Relaxed structures: P41212 SiO2(001) on I4/mmm Sr4As2O(001)

1 cell of SiO2(001) on 1 of Sr4As2O(001), with [010] along [010]; the film is strained by −2.3% and −2.3% in the plane and +0.2% along its normal. The learned potential PET-MAD placed the film on the substrate, for up to three pairs of terminations. DFT then relaxed up to 6 Å on each side of the interface, with the rest of the substrate held and the rest of the film rigid, and the same atoms of each slab alone.

The interface (6 As, 25 O, 11 Si and 12 Sr atoms), relaxed in r2SCAN+rVV10:
54
Lattice="4.8388 0 0 0 4.8388 0 0 0 56" pbc="T T F"
Sr 0.001 0.007 7.35
As 2.416 2.415 7.883
O 0 4.838 9.954
Sr 2.418 0 10.08
Sr 4.836 2.42 10.082
As 2.419 2.419 12.339
Sr 0 0 12.948
Sr 2.419 2.419 15.45
As 0 0 16.06
Sr 2.419 0 18.275
Sr 0 2.419 18.275
O 2.419 2.419 18.275
As 0 0 20.49
Sr 2.419 2.419 21.099
Sr 0 0 23.602
As 2.419 2.419 24.211
O 4.829 4.829 26.114
Sr 2.412 0.011 26.369
Sr 0.015 2.41 26.362
As 2.485 2.493 28.5
Sr 4.546 4.42 29.927
Si 1.871 1.985 30.63
O 0.287 1.993 30.726
O 2.415 0.45 31.097
O 2.52 2.889 31.888
Si 2.126 4.354 32.399
O 0.546 4.501 32.758
O 2.974 4.771 33.706
Si 4.536 0.12 34.066
O 4.822 1.657 34.45
O 0.106 4.082 35.358
Si 0.35 2.537 35.751
O 1.887 2.307 36.17
O 4.307 2.164 37.049
Si 2.768 1.937 37.467
O 2.543 0.399 37.886
O 2.392 2.818 38.764
Si 2.173 4.357 39.186
O 0.636 4.591 39.604
O 3.056 4.731 40.483
Si 4.594 0.118 40.903
O 4.817 1.655 41.324
O 0.133 4.075 42.201
Si 0.35 2.537 42.622
O 1.887 2.307 43.04
O 4.309 2.17 43.925
Si 2.769 1.927 44.334
O 2.547 0.39 44.758
O 2.378 2.808 45.628
Si 2.162 4.352 46.054
O 0.628 4.643 46.465
O 3.09 4.635 47.351
Si 4.546 4.027 47.644
O 0.133 2.959 48.621

The strained slab of P41212 SiO2(001) alone (22 O and 11 Si atoms), relaxed in r2SCAN+rVV10:
33
Lattice="4.8388 0 0 0 4.8388 0 0 0 32" pbc="T T F"
O 0.663 2.269 6.666
Si 1.805 1.848 7.559
O 2.438 0.397 7.822
O 2.468 2.772 8.709
Si 2.163 4.304 9.115
O 0.623 4.516 9.554
O 3.039 4.696 10.413
Si 4.575 0.079 10.838
O 4.811 1.624 11.24
O 0.11 4.044 12.144
Si 0.344 2.499 12.544
O 1.881 2.27 12.963
O 4.301 2.126 13.842
Si 2.763 1.899 14.261
O 2.537 0.361 14.68
O 2.386 2.781 15.558
Si 2.167 4.32 15.979
O 0.63 4.554 16.397
O 3.05 4.694 17.276
Si 4.588 0.08 17.697
O 4.811 1.618 18.117
O 0.127 4.038 18.994
Si 0.344 2.499 19.415
O 1.881 2.27 19.834
O 4.303 2.133 20.719
Si 2.763 1.89 21.128
O 2.541 0.353 21.552
O 2.372 2.77 22.421
Si 2.156 4.315 22.848
O 0.622 4.605 23.258
O 3.084 4.598 24.144
Si 4.54 3.99 24.438
O 0.127 2.922 25.414

The interface (6 As, 25 O, 11 Si and 12 Sr atoms), relaxed in r2SCAN+rVV10:
54
Lattice="4.8388 0 0 0 4.8388 0 0 0 56" pbc="T T F"
Sr 0.001 0.007 7.592
As 2.416 2.415 8.125
O 0 4.838 10.196
Sr 2.418 0 10.322
Sr 4.836 2.42 10.324
As 2.419 2.419 12.581
Sr 0 0 13.19
Sr 2.419 2.419 15.692
As 0 0 16.302
Sr 2.419 0 18.517
Sr 0 2.419 18.517
O 2.419 2.419 18.517
As 0 0 20.732
Sr 2.419 2.419 21.341
Sr 0 0 23.843
As 2.419 2.419 24.453
O 0.011 4.83 26.375
Sr 2.428 0.012 26.609
Sr 4.826 2.411 26.604
As 2.356 2.495 28.741
Sr 0.212 4.518 30.039
Si 3.017 2.008 30.877
O 4.601 2.072 30.919
O 2.578 0.407 31.262
O 2.387 2.845 32.169
Si 2.23 4.377 32.597
O 0.661 4.641 32.93
O 3.092 4.808 33.889
Si 4.647 0.216 34.245
O 0.053 1.757 34.639
O 0.235 4.181 35.535
Si 0.449 2.633 35.934
O 1.986 2.404 36.353
O 4.406 2.26 37.232
Si 2.867 2.033 37.651
O 2.642 0.495 38.07
O 2.491 2.915 38.948
Si 2.272 4.454 39.369
O 0.735 4.688 39.787
O 3.154 4.828 40.666
Si 4.693 0.214 41.087
O 0.077 1.752 41.507
O 0.232 4.172 42.384
Si 0.449 2.633 42.805
O 1.986 2.404 43.224
O 4.412 2.252 44.108
Si 2.869 2.012 44.512
O 2.653 0.463 44.91
O 2.501 2.882 45.824
Si 2.276 4.426 46.223
O 0.725 4.652 46.612
O 3.18 0.051 47.482
Si 4.653 0.663 47.628
O 0.22 1.907 48.384

The strained slab of P41212 SiO2(001) alone (22 O and 11 Si atoms), relaxed in r2SCAN+rVV10:
33
Lattice="4.8388 0 0 0 4.8388 0 0 0 32" pbc="T T F"
O 4.617 2.381 7.047
Si 3.356 1.962 7.766
O 2.746 0.486 7.899
O 2.483 2.869 8.768
Si 2.274 4.422 9.153
O 0.735 4.658 9.56
O 3.151 4.793 10.47
Si 4.698 0.184 10.865
O 0.083 1.732 11.266
O 0.259 4.151 12.162
Si 0.479 2.605 12.565
O 2.017 2.376 12.983
O 4.436 2.232 13.862
Si 2.898 2.005 14.281
O 2.673 0.467 14.7
O 2.522 2.887 15.578
Si 2.302 4.426 15.999
O 0.765 4.659 16.417
O 3.185 4.799 17.296
Si 4.723 0.186 17.717
O 0.107 1.724 18.137
O 0.262 4.144 19.014
Si 0.479 2.605 19.435
O 2.017 2.376 19.854
O 4.442 2.224 20.738
Si 2.899 1.984 21.142
O 2.683 0.435 21.54
O 2.532 2.854 22.454
Si 2.306 4.398 22.853
O 0.755 4.624 23.242
O 3.21 0.023 24.112
Si 4.684 0.635 24.258
O 0.251 1.879 25.014
